Relaxed structures from a DFT study of Zn on Ni's site at the 1/2⟨110⟩ edge dislocation in Ni (Fm-3m)

They can include metastable forms and reference structures, such as a clean host or a free molecule. Learned potentials proposed many of the starting structures, and made any amorphous part.

The defect in the dipole's cell (Ni743Zn, net moment 476.8 μB), relaxed in RPBE with the first 506 atoms held:
744
Lattice="39.1815 0 0 0.065 24.6281 2.177 0 0 8.7077" pbc="T T T"
Ni 5.108 1.244 0.644
Ni 7.734 1.296 0.631
Ni 10.379 1.299 0.629
Ni 13.014 1.258 0.639
Ni 28.683 6.847 0.636
Ni 23.668 6.92 0.636
Ni 26.174 6.865 0.636
Ni 31.193 6.863 0.636
Ni 33.701 6.915 0.635
Ni 21.172 7.009 0.636
Ni 36.202 7.001 0.634
Ni 18.698 7.128 0.649
Ni 38.684 7.111 0.64
Ni 20.858 0.911 0.698
Ni 18.248 1.038 0.679
Ni 2.495 1.144 0.663
Ni 15.633 1.165 0.658
Ni 1.95 7.242 0.672
Ni 16.267 7.271 0.694
Ni 4.35 7.377 0.751
Ni 13.881 7.39 0.792
Ni 6.726 7.414 0.866
Ni 9.112 7.386 0.933
Ni 11.504 7.396 0.901
Ni 17.029 3.124 1.344
Ni 3.725 3.226 1.322
Ni 14.4 3.247 1.309
Ni 6.372 3.305 1.284
Ni 9.052 3.316 1.261
Ni 11.738 3.307 1.273
Ni 24.807 2.797 1.403
Ni 22.227 2.881 1.39
Ni 19.637 2.994 1.37
Ni 37.691 2.981 1.375
Ni 1.107 3.103 1.352
Ni 24.971 8.947 1.364
Ni 27.45 8.913 1.356
Ni 29.931 8.911 1.356
Ni 32.411 8.943 1.363
Ni 22.498 9.021 1.375
Ni 34.887 9.013 1.372
Ni 20.04 9.131 1.393
Ni 37.35 9.117 1.386
Ni 0.614 9.246 1.412
Ni 17.6 9.268 1.424
Ni 20.211 15.354 1.45
Ni 3.046 9.382 1.454
Ni 15.171 9.404 1.471
Ni 5.475 9.473 1.51
Ni 12.743 9.474 1.529
Ni 17.768 15.489 1.479
Ni 2.919 15.581 1.495
Ni 15.308 15.595 1.495
Ni 5.393 15.655 1.505
Ni 7.874 15.692 1.512
Ni 10.355 15.694 1.513
Ni 12.835 15.663 1.506
Ni 7.901 9.487 1.557
Ni 10.321 9.48 1.565
Ni 7.706 5.32 1.839
Ni 10.4 5.315 1.826
Ni 4.979 5.29 1.928
Ni 13.115 5.297 1.888
Ni 18.449 5.08 2.047
Ni 2.304 5.186 2.016
Ni 15.824 5.208 1.991
Ni 26.131 4.813 2.101
Ni 28.675 4.793 2.104
Ni 31.219 4.811 2.102
Ni 23.583 4.872 2.093
Ni 33.765 4.868 2.095
Ni 21.026 4.964 2.076
Ni 36.318 4.956 2.081
Ni 38.884 5.065 2.058
Ni 23.775 11.042 2.103
Ni 21.322 11.14 2.126
Ni 38.519 11.255 2.146
Ni 6.521 23.87 2.143
Ni 9.123 23.899 2.14
Ni 11.729 23.88 2.143
Ni 18.88 11.273 2.152
Ni 1.777 11.389 2.175
Ni 16.441 11.41 2.183
Ni 4.22 11.498 2.208
Ni 13.998 11.509 2.219
Ni 6.668 11.551 2.242
Ni 21.547 17.353 2.184
Ni 19.109 17.493 2.223
Ni 16.632 17.608 2.233
Ni 4.101 17.68 2.233
Ni 6.608 17.737 2.232
Ni 11.627 17.743 2.233
Ni 14.134 17.693 2.233
Ni 9.118 17.758 2.233
Ni 22.154 23.455 2.208
Ni 19.539 23.582 2.188
Ni 1.325 23.69 2.171
Ni 16.931 23.709 2.169
Ni 3.924 23.797 2.155
Ni 14.329 23.814 2.152
Ni 9.111 11.559 2.261
Ni 11.552 11.55 2.251
Ni 1.19 1.083 2.85
Ni 16.941 1.103 2.846
Ni 3.801 1.199 2.83
Ni 14.324 1.217 2.825
Ni 6.419 1.277 2.813
Ni 9.055 1.302 2.806
Ni 11.7 1.285 2.81
Ni 29.938 6.85 2.813
Ni 24.92 6.888 2.813
Ni 27.428 6.852 2.813
Ni 32.447 6.885 2.813
Ni 22.418 6.961 2.812
Ni 34.953 6.954 2.812
Ni 19.931 7.065 2.817
Ni 37.446 7.053 2.812
Ni 0.732 7.174 2.829
Ni 17.476 7.196 2.843
Ni 22.589 13.151 2.85
Ni 22.16 0.853 2.884
Ni 19.554 0.973 2.865
Ni 3.156 7.313 2.882
Ni 15.07 7.342 2.914
Ni 20.15 13.279 2.883
Ni 0.512 13.399 2.909
Ni 17.709 13.417 2.911
Ni 2.961 13.516 2.931
Ni 15.26 13.531 2.935
Ni 5.305 19.762 2.947
Ni 7.85 19.805 2.942
Ni 10.393 19.809 2.942
Ni 12.938 19.773 2.947
Ni 5.539 7.412 2.986
Ni 12.693 7.405 3.028
Ni 5.42 13.593 2.951
Ni 7.882 13.627 2.967
Ni 10.342 13.628 2.97
Ni 12.802 13.6 2.956
Ni 20.642 19.477 3.014
Ni 18.051 19.599 2.978
Ni 2.755 19.685 2.958
Ni 15.489 19.701 2.958
Ni 7.917 7.398 3.088
Ni 10.31 7.385 3.107
Ni 7.709 3.316 3.446
Ni 10.396 3.313 3.439
Ni 38.988 3.041 3.541
Ni 18.335 3.058 3.535
Ni 2.413 3.166 3.515
Ni 15.718 3.189 3.505
Ni 5.044 3.275 3.48
Ni 13.074 3.287 3.467
Ni 26.21 8.926 3.536
Ni 28.69 8.908 3.532
Ni 31.171 8.923 3.536
Ni 23.733 8.979 3.546
Ni 33.65 8.973 3.544
Ni 23.518 2.835 3.574
Ni 20.934 2.935 3.558
Ni 21.267 9.072 3.56
Ni 36.121 9.061 3.555
Ni 18.818 9.197 3.583
Ni 38.576 9.179 3.574
Ni 1.832 9.315 3.608
Ni 16.385 9.34 3.623
Ni 21.427 15.282 3.606
Ni 18.992 15.424 3.644
Ni 3.975 21.765 3.647
Ni 6.55 21.832 3.638
Ni 11.697 21.841 3.638
Ni 14.274 21.78 3.647
Ni 9.123 21.859 3.636
Ni 4.26 9.437 3.658
Ni 13.957 9.45 3.677
Ni 6.689 9.487 3.714
Ni 9.111 9.482 3.743
Ni 11.531 9.481 3.729
Ni 1.686 15.53 3.666
Ni 16.54 15.546 3.665
Ni 4.155 15.623 3.677
Ni 14.072 15.634 3.678
Ni 6.633 15.678 3.686
Ni 9.115 15.697 3.69
Ni 11.595 15.683 3.687
Ni 19.453 21.563 3.685
Ni 16.857 21.684 3.663
Ni 9.055 5.318 4.001
Ni 11.751 5.312 4.023
Ni 6.346 5.315 4.052
Ni 14.48 5.262 4.12
Ni 19.742 5.019 4.241
Ni 37.598 5.008 4.248
Ni 0.997 5.125 4.218
Ni 17.145 5.144 4.201
Ni 3.63 5.245 4.156
Ni 24.858 4.838 4.275
Ni 27.404 4.798 4.28
Ni 29.947 4.797 4.28
Ni 32.491 4.835 4.277
Ni 22.306 4.915 4.263
Ni 35.04 4.909 4.266
Ni 25.005 11.011 4.269
Ni 22.548 11.086 4.291
Ni 20.1 11.204 4.315
Ni 0.557 11.322 4.337
Ni 17.661 11.343 4.344
Ni 2.625 23.747 4.339
Ni 5.222 23.839 4.325
Ni 15.63 23.765 4.337
Ni 7.821 23.89 4.318
Ni 10.426 23.895 4.318
Ni 13.029 23.852 4.323
Ni 2.998 11.449 4.368
Ni 5.444 11.532 4.402
Ni 12.774 11.536 4.413
Ni 15.22 11.467 4.377
Ni 7.89 11.559 4.431
Ni 10.331 11.557 4.436
Ni 20.335 17.426 4.386
Ni 2.849 17.64 4.411
Ni 17.874 17.554 4.407
Ni 5.354 17.713 4.409
Ni 12.881 17.723 4.41
Ni 15.385 17.654 4.41
Ni 7.863 17.752 4.409
Ni 10.373 17.755 4.41
Ni 20.846 23.517 4.375
Ni 18.234 23.647 4.355
Ni 18.248 1.038 5.032
Ni 2.495 1.144 5.017
Ni 5.109 1.244 4.998
Ni 15.633 1.165 5.012
Ni 7.734 1.296 4.985
Ni 10.379 1.299 4.983
Ni 13.014 1.258 4.993
Ni 28.683 6.847 4.99
Ni 23.668 6.92 4.989
Ni 26.174 6.865 4.99
Ni 31.193 6.863 4.99
Ni 33.701 6.915 4.989
Ni 21.172 7.009 4.99
Ni 36.202 7.001 4.988
Ni 18.698 7.128 5.003
Ni 38.684 7.111 4.994
Ni 1.95 7.242 5.026
Ni 16.267 7.271 5.048
Ni 21.369 13.211 5.044
Ni 20.858 0.911 5.052
Ni 4.35 7.376 5.105
Ni 13.881 7.39 5.146
Ni 18.93 13.349 5.075
Ni 1.735 13.461 5.097
Ni 16.486 13.479 5.1
Ni 4.189 13.56 5.118
Ni 6.651 13.615 5.137
Ni 9.112 13.63 5.148
Ni 11.572 13.618 5.142
Ni 14.032 13.571 5.123
Ni 4.031 19.727 5.128
Ni 14.212 19.741 5.128
Ni 16.768 19.653 5.144
Ni 6.578 19.788 5.12
Ni 9.122 19.812 5.119
Ni 11.665 19.796 5.121
Ni 6.726 7.414 5.22
Ni 19.341 19.54 5.171
Ni 9.112 7.386 5.287
Ni 11.504 7.395 5.255
Ni 6.372 3.305 5.638
Ni 9.051 3.316 5.615
Ni 11.738 3.307 5.626
Ni 22.227 2.881 5.744
Ni 19.637 2.994 5.724
Ni 37.691 2.981 5.728
Ni 1.107 3.103 5.706
Ni 17.029 3.124 5.698
Ni 3.725 3.226 5.675
Ni 14.4 3.247 5.663
Ni 24.971 8.947 5.717
Ni 27.45 8.913 5.71
Ni 29.931 8.911 5.71
Ni 32.411 8.943 5.716
Ni 22.498 9.021 5.729
Ni 34.887 9.013 5.726
Ni 20.04 9.131 5.746
Ni 37.35 9.117 5.739
Ni 24.807 2.797 5.757
Ni 0.614 9.246 5.765
Ni 17.6 9.268 5.778
Ni 3.046 9.382 5.808
Ni 15.171 9.404 5.825
Ni 20.211 15.354 5.804
Ni 17.768 15.489 5.833
Ni 2.919 15.581 5.849
Ni 15.308 15.595 5.849
Ni 18.153 21.625 5.85
Ni 2.686 21.719 5.832
Ni 15.564 21.736 5.831
Ni 5.263 21.803 5.819
Ni 12.985 21.815 5.818
Ni 7.837 21.851 5.813
Ni 10.41 21.855 5.814
Ni 5.475 9.473 5.864
Ni 7.901 9.487 5.911
Ni 10.321 9.48 5.919
Ni 12.743 9.474 5.883
Ni 5.393 15.655 5.858
Ni 7.874 15.692 5.866
Ni 10.355 15.694 5.867
Ni 12.835 15.663 5.86
Ni 20.758 21.497 5.875
Ni 7.706 5.32 6.193
Ni 10.4 5.315 6.18
Ni 13.115 5.297 6.241
Ni 15.824 5.208 6.345
Ni 4.98 5.29 6.282
Ni 23.583 4.872 6.447
Ni 33.765 4.868 6.449
Ni 21.026 4.964 6.43
Ni 36.318 4.956 6.435
Ni 18.449 5.08 6.401
Ni 38.884 5.065 6.412
Ni 2.304 5.186 6.37
Ni 26.131 4.813 6.455
Ni 28.675 4.793 6.458
Ni 31.219 4.811 6.456
Ni 23.775 11.042 6.457
Ni 21.322 11.14 6.479
Ni 18.88 11.273 6.506
Ni 38.519 11.255 6.5
Ni 1.777 11.389 6.529
Ni 16.441 11.41 6.537
Ni 21.547 17.353 6.537
Ni 19.539 23.582 6.542
Ni 1.325 23.69 6.525
Ni 16.931 23.709 6.523
Ni 3.924 23.797 6.508
Ni 14.329 23.814 6.506
Ni 6.521 23.87 6.497
Ni 9.123 23.899 6.494
Ni 11.729 23.88 6.496
Ni 4.22 11.498 6.562
Ni 13.998 11.509 6.572
Ni 6.668 11.551 6.596
Ni 9.111 11.559 6.614
Ni 11.552 11.55 6.605
Ni 19.109 17.493 6.577
Ni 16.632 17.608 6.587
Ni 4.101 17.68 6.587
Ni 6.608 17.737 6.586
Ni 11.627 17.743 6.587
Ni 14.134 17.693 6.587
Ni 9.118 17.758 6.587
Ni 22.154 23.455 6.562
Ni 22.16 0.853 7.238
Ni 19.554 0.973 7.219
Ni 1.19 1.083 7.204
Ni 16.941 1.103 7.2
Ni 3.801 1.199 7.184
Ni 14.324 1.217 7.179
Ni 6.419 1.277 7.167
Ni 9.056 1.302 7.16
Ni 11.699 1.285 7.164
Ni 29.938 6.85 7.167
Ni 24.92 6.888 7.167
Ni 27.428 6.852 7.167
Ni 32.447 6.885 7.167
Ni 22.418 6.961 7.166
Ni 34.953 6.954 7.166
Ni 19.931 7.065 7.171
Ni 37.446 7.053 7.167
Ni 0.732 7.174 7.183
Ni 17.476 7.196 7.197
Ni 3.156 7.313 7.236
Ni 22.589 13.151 7.204
Ni 20.15 13.279 7.237
Ni 15.07 7.342 7.268
Ni 5.539 7.412 7.34
Ni 0.512 13.399 7.263
Ni 17.709 13.417 7.265
Ni 2.961 13.516 7.285
Ni 15.26 13.531 7.289
Ni 5.42 13.593 7.305
Ni 7.882 13.627 7.321
Ni 10.342 13.628 7.324
Ni 12.802 13.6 7.31
Ni 18.051 19.599 7.332
Ni 2.755 19.685 7.312
Ni 15.489 19.701 7.312
Ni 5.305 19.762 7.3
Ni 7.85 19.805 7.296
Ni 10.393 19.809 7.296
Ni 12.938 19.773 7.301
Ni 7.917 7.398 7.442
Ni 12.694 7.405 7.382
Ni 20.642 19.477 7.368
Ni 10.31 7.385 7.461
Ni 5.044 3.275 7.834
Ni 7.709 3.316 7.8
Ni 10.396 3.314 7.793
Ni 13.074 3.287 7.821
Ni 23.518 2.835 7.928
Ni 20.934 2.935 7.912
Ni 38.988 3.041 7.895
Ni 18.335 3.058 7.889
Ni 2.413 3.167 7.869
Ni 15.718 3.19 7.859
Ni 26.21 8.926 7.89
Ni 28.69 8.908 7.886
Ni 31.171 8.923 7.89
Ni 23.733 8.979 7.9
Ni 33.65 8.973 7.898
Ni 21.267 9.072 7.914
Ni 36.121 9.061 7.909
Ni 18.818 9.197 7.937
Ni 38.576 9.179 7.928
Ni 1.832 9.315 7.962
Ni 16.385 9.34 7.977
Ni 4.26 9.437 8.012
Ni 13.957 9.45 8.031
Ni 21.427 15.282 7.961
Ni 18.992 15.424 7.998
Ni 1.686 15.53 8.02
Ni 16.54 15.546 8.019
Ni 4.155 15.623 8.031
Ni 14.072 15.634 8.032
Ni 6.633 15.678 8.04
Ni 9.115 15.697 8.045
Ni 11.595 15.683 8.042
Ni 19.453 21.563 8.038
Ni 16.857 21.684 8.016
Ni 3.975 21.765 8.001
Ni 6.55 21.832 7.992
Ni 11.697 21.841 7.992
Ni 14.274 21.78 8.001
Ni 9.123 21.859 7.99
Ni 6.689 9.487 8.068
Ni 9.111 9.482 8.098
Ni 11.531 9.481 8.083
Ni 6.346 5.315 8.406
Ni 9.054 5.318 8.355
Ni 11.751 5.312 8.377
Ni 3.63 5.245 8.51
Ni 14.48 5.262 8.474
Ni 24.858 4.838 8.629
Ni 27.404 4.798 8.634
Ni 29.947 4.797 8.635
Ni 32.491 4.835 8.631
Ni 22.306 4.915 8.617
Ni 35.04 4.909 8.62
Ni 19.742 5.019 8.595
Ni 37.598 5.008 8.602
Ni 0.997 5.125 8.572
Ni 17.145 5.144 8.556
Ni 25.005 11.011 8.623
Ni 22.548 11.086 8.645
Ni 20.1 11.204 8.669
Ni 0.557 11.322 8.691
Ni 17.661 11.343 8.698
Ni 2.998 11.449 8.722
Ni 15.22 11.467 8.731
Ni 20.335 17.426 8.74
Ni 20.846 23.517 8.729
Ni 18.234 23.647 8.709
Ni 2.625 23.747 8.694
Ni 5.222 23.839 8.679
Ni 15.63 23.765 8.691
Ni 7.821 23.89 8.672
Ni 10.426 23.895 8.672
Ni 13.029 23.852 8.677
Ni 5.444 11.532 8.757
Ni 12.774 11.536 8.767
Ni 7.89 11.559 8.785
Ni 10.331 11.557 8.79
Ni 2.85 17.64 8.765
Ni 17.874 17.554 8.761
Ni 5.354 17.713 8.763
Ni 12.881 17.723 8.764
Ni 15.385 17.654 8.764
Ni 7.863 17.752 8.763
Ni 10.373 17.755 8.764
Ni 21.369 13.211 9.398
Ni 18.93 13.349 9.429
Ni 1.735 13.461 9.452
Ni 16.486 13.479 9.454
Ni 4.189 13.56 9.472
Ni 6.651 13.615 9.491
Ni 9.112 13.63 9.502
Ni 11.572 13.618 9.496
Ni 14.032 13.571 9.477
Ni 19.341 19.54 9.525
Ni 4.031 19.727 9.482
Ni 14.212 19.741 9.482
Ni 16.768 19.653 9.498
Ni 6.578 19.788 9.475
Ni 9.121 19.812 9.473
Ni 11.665 19.796 9.475
Ni 20.758 21.497 10.229
Ni 18.153 21.625 10.204
Ni 2.686 21.719 10.186
Ni 15.564 21.736 10.185
Ni 5.263 21.803 10.173
Ni 12.985 21.815 10.173
Ni 7.837 21.851 10.168
Ni 10.41 21.855 10.168
Ni 26.06 0.731 0.724
Ni 28.665 0.707 0.725
Ni 31.268 0.727 0.723
Ni 23.459 0.803 0.715
Ni 33.866 0.799 0.712
Ni 36.464 0.901 0.698
Ni 39.068 1.022 0.682
Ni 25.067 15.134 1.348
Ni 27.382 2.753 1.408
Ni 29.956 2.751 1.408
Ni 32.529 2.794 1.403
Ni 35.106 2.875 1.391
Ni 32.337 15.116 1.356
Ni 22.639 15.216 1.405
Ni 34.764 15.208 1.412
Ni 37.195 15.344 1.454
Ni 0.457 15.472 1.481
Ni 28.701 17.217 1.938
Ni 26.312 17.203 1.985
Ni 31.083 17.161 1.982
Ni 26.234 10.99 2.083
Ni 28.694 10.972 2.075
Ni 31.156 10.984 2.084
Ni 33.618 11.033 2.103
Ni 36.074 11.129 2.122
Ni 23.937 17.223 2.094
Ni 33.459 17.215 2.115
Ni 35.859 17.349 2.194
Ni 38.304 17.478 2.226
Ni 1.602 17.591 2.234
Ni 27.403 23.309 2.236
Ni 30.051 23.305 2.234
Ni 24.77 23.357 2.228
Ni 32.679 23.352 2.222
Ni 35.294 23.45 2.205
Ni 37.905 23.57 2.188
Ni 27.477 13.047 2.789
Ni 29.918 13.039 2.791
Ni 25.033 13.073 2.814
Ni 32.365 13.062 2.818
Ni 27.361 0.714 2.904
Ni 29.968 0.711 2.902
Ni 24.758 0.763 2.898
Ni 32.567 0.758 2.896
Ni 35.165 0.847 2.883
Ni 37.766 0.961 2.867
Ni 34.812 13.14 2.852
Ni 37.252 13.267 2.882
Ni 36.81 19.467 3.006
Ni 0.199 19.583 2.976
Ni 34.201 19.348 3.061
Ni 23.291 19.355 3.088
Ni 26.005 19.295 3.19
Ni 28.682 19.287 3.221
Zn 31.438 19.283 3.179
Ni 26.28 15.122 3.501
Ni 28.7 15.119 3.479
Ni 31.12 15.109 3.506
Ni 28.669 2.746 3.586
Ni 26.095 2.77 3.583
Ni 31.242 2.767 3.584
Ni 33.816 2.83 3.575
Ni 36.396 2.926 3.56
Ni 33.551 15.149 3.561
Ni 23.853 15.164 3.554
Ni 35.978 15.275 3.611
Ni 38.415 15.41 3.646
Ni 32.763 21.337 3.747
Ni 22.066 21.432 3.714
Ni 35.383 21.428 3.708
Ni 37.989 21.552 3.684
Ni 1.396 21.667 3.664
Ni 24.702 21.328 3.751
Ni 27.372 21.295 3.78
Ni 30.043 21.306 3.783
Ni 27.502 17.213 4.126
Ni 29.892 17.203 4.136
Ni 25.123 17.198 4.214
Ni 32.283 17.157 4.244
Ni 27.464 10.978 4.254
Ni 29.925 10.974 4.255
Ni 32.387 11.003 4.27
Ni 34.847 11.076 4.289
Ni 37.297 11.19 4.31
Ni 22.746 17.28 4.323
Ni 34.657 17.277 4.337
Ni 37.077 17.416 4.391
Ni 0.359 17.537 4.409
Ni 26.08 23.328 4.411
Ni 28.716 23.312 4.418
Ni 31.367 23.32 4.405
Ni 23.46 23.401 4.395
Ni 33.995 23.403 4.393
Ni 36.603 23.51 4.374
Ni 39.207 23.632 4.357
Ni 39.068 1.022 5.036
Ni 28.698 13.043 4.963
Ni 31.14 13.046 4.979
Ni 23.811 13.104 5.009
Ni 26.256 13.055 4.976
Ni 33.589 13.092 5.013
Ni 36.033 13.201 5.044
Ni 26.059 0.732 5.079
Ni 28.666 0.704 5.08
Ni 31.268 0.726 5.077
Ni 23.459 0.803 5.069
Ni 33.865 0.796 5.067
Ni 36.464 0.902 5.052
Ni 38.472 13.333 5.073
Ni 1.48 19.636 5.143
Ni 21.955 19.413 5.221
Ni 35.494 19.407 5.209
Ni 38.096 19.526 5.166
Ni 24.648 19.314 5.32
Ni 32.821 19.297 5.322
Ni 27.366 19.288 5.395
Ni 30.039 19.28 5.417
Ni 35.105 2.874 5.745
Ni 25.067 15.134 5.702
Ni 27.491 15.12 5.662
Ni 29.911 15.115 5.665
Ni 32.335 15.114 5.715
Ni 27.383 2.752 5.762
Ni 29.956 2.751 5.762
Ni 32.529 2.793 5.757
Ni 22.639 15.215 5.759
Ni 34.764 15.207 5.765
Ni 37.195 15.343 5.808
Ni 0.457 15.472 5.835
Ni 26.035 21.302 5.945
Ni 31.41 21.286 5.931
Ni 23.381 21.372 5.908
Ni 34.069 21.368 5.9
Ni 36.686 21.489 5.872
Ni 0.102 21.61 5.85
Ni 28.713 21.291 5.96
Ni 26.312 17.203 6.338
Ni 28.699 17.215 6.294
Ni 26.234 10.989 6.437
Ni 28.695 10.973 6.429
Ni 31.156 10.984 6.438
Ni 23.937 17.223 6.448
Ni 31.088 17.19 6.35
Ni 33.618 11.033 6.457
Ni 36.073 11.129 6.476
Ni 33.465 17.209 6.467
Ni 35.86 17.348 6.547
Ni 37.905 23.57 6.542
Ni 38.304 17.479 6.58
Ni 1.602 17.591 6.588
Ni 27.399 23.311 6.594
Ni 30.049 23.302 6.584
Ni 32.679 23.349 6.572
Ni 24.769 23.357 6.582
Ni 35.296 23.45 6.561
Ni 27.477 13.046 7.143
Ni 29.918 13.043 7.144
Ni 32.567 0.758 7.25
Ni 35.164 0.846 7.236
Ni 37.765 0.96 7.221
Ni 25.033 13.073 7.168
Ni 32.365 13.063 7.173
Ni 34.812 13.142 7.206
Ni 37.252 13.267 7.236
Ni 27.362 0.712 7.256
Ni 29.967 0.71 7.256
Ni 24.759 0.762 7.252
Ni 0.199 19.583 7.33
Ni 34.181 19.347 7.419
Ni 23.291 19.355 7.442
Ni 36.804 19.467 7.359
Ni 26.011 19.294 7.545
Ni 31.428 19.283 7.539
Ni 28.699 19.285 7.579
Ni 28.699 15.118 7.834
Ni 28.669 2.745 7.939
Ni 26.095 2.769 7.937
Ni 31.242 2.767 7.937
Ni 33.816 2.83 7.929
Ni 36.396 2.926 7.914
Ni 26.279 15.122 7.854
Ni 31.12 15.112 7.862
Ni 23.853 15.164 7.908
Ni 33.55 15.153 7.918
Ni 35.978 15.275 7.965
Ni 38.414 15.41 8
Ni 37.987 21.551 8.037
Ni 1.396 21.667 8.017
Ni 24.704 21.327 8.105
Ni 27.373 21.294 8.136
Ni 30.066 21.282 8.124
Ni 32.746 21.316 8.088
Ni 22.066 21.432 8.068
Ni 35.381 21.428 8.063
Ni 27.503 17.212 8.481
Ni 29.895 17.204 8.483
Ni 27.464 10.978 8.608
Ni 29.925 10.974 8.608
Ni 32.387 11.003 8.624
Ni 34.847 11.076 8.643
Ni 25.124 17.198 8.567
Ni 32.275 17.182 8.582
Ni 37.297 11.19 8.664
Ni 22.746 17.28 8.676
Ni 34.655 17.277 8.693
Ni 37.075 17.416 8.745
Ni 23.461 23.401 8.749
Ni 33.986 23.394 8.744
Ni 36.6 23.509 8.728
Ni 39.207 23.631 8.71
Ni 0.359 17.537 8.763
Ni 26.083 23.327 8.766
Ni 28.728 23.301 8.767
Ni 31.367 23.323 8.753
Ni 28.697 13.041 9.317
Ni 31.141 13.045 9.332
Ni 26.256 13.055 9.33
Ni 23.81 13.104 9.363
Ni 33.59 13.093 9.366
Ni 36.033 13.201 9.398
Ni 38.472 13.333 9.427
Ni 38.097 19.526 9.519
Ni 1.48 19.636 9.497
Ni 32.843 19.3 9.626
Ni 21.955 19.413 9.575
Ni 35.498 19.407 9.558
Ni 24.648 19.314 9.672
Ni 27.366 19.288 9.746
Ni 30.046 19.28 9.728
Ni 27.489 15.121 10.016
Ni 29.906 15.104 10.018
Ni 36.686 21.489 10.226
Ni 0.102 21.61 10.204
Ni 26.035 21.302 10.3
Ni 28.724 21.288 10.314
Ni 31.413 21.302 10.27
Ni 23.381 21.372 10.262
Ni 34.063 21.368 10.255
